Relaxed structures from a DFT study of these cases:
- bulk tetragonal (P4mm) BaTiO3; at -1% biaxial strain in its (001) plane
- bulk cubic perovskite SrRuO3; stress-free
- a shorted capacitor of tetragonal (P4mm) BaTiO3 (001) between RuO2-ended SrRuO3(001) electrodes; 17 cation planes thick, ending in BaO, at -1% biaxial strain, cubic perovskite SrRuO3 strained to fit the film, abrupt single-domain model

They can include metastable forms, forms that only their symmetry keeps from distorting, and reference structures, such as a clean host or a free molecule. Many lattices were held, and may come from another functional. Learned potentials proposed many of the starting structures, and made any amorphous part.

A periodic stack of film and electrode (9 Ba, 36 O, 4 Ru, 3 Sr and 8 Ti atoms), relaxed in r2SCAN+rVV10 with its third lattice vector free:
60
Lattice="3.9256 0 0 0 3.9256 0 0 0 48.4533" pbc="T T T"
O 1.963 1.963 0.023
Ba 0 0 0.081
O 1.963 0 2.056
O 0 1.963 2.056
Ti 1.963 1.963 2.161
O 1.963 1.963 4.039
Ba 0 0 4.137
O 1.963 0 6.122
O 0 1.963 6.122
Ti 1.963 1.963 6.237
O 1.963 1.963 8.11
Ba 0 0 8.203
O 1.963 0 10.192
O 0 1.963 10.192
Ti 1.963 1.963 10.307
O 1.963 1.963 12.18
Ba 0 0 12.273
O 1.963 0 14.262
O 0 1.963 14.262
Ti 1.963 1.963 14.377
Ba 0 0 16.342
O 1.963 1.963 16.25
O 1.963 0 18.331
O 0 1.963 18.331
Ti 1.963 1.963 18.447
O 1.963 1.963 20.319
Ba 0 0 20.413
O 1.963 0 22.401
O 0 1.963 22.401
Ti 1.963 1.963 22.517
O 1.963 1.963 24.39
Ba 0 0 24.483
O 1.963 0 26.472
O 0 1.963 26.472
Ti 1.963 1.963 26.587
O 1.963 1.963 28.463
Ba 0 0 28.557
O 1.963 0 30.538
O 0 1.963 30.538
Ti 1.963 1.963 30.642
O 1.963 1.963 32.52
Ba 0 0 32.644
O 1.963 0 34.629
O 0 1.963 34.629
Ru 1.963 1.963 34.608
Sr 0 0 36.61
O 1.963 1.963 36.586
O 1.963 0 38.566
O 0 1.963 38.566
Ru 1.963 1.963 38.576
Sr 0 0 40.548
O 1.963 1.963 40.533
O 1.963 0 42.489
O 0 1.963 42.489
Ru 1.963 1.963 42.51
Sr 0 0 44.502
O 1.963 1.963 44.462
O 1.963 0 46.405
O 0 1.963 46.405
Ru 1.963 1.963 46.499
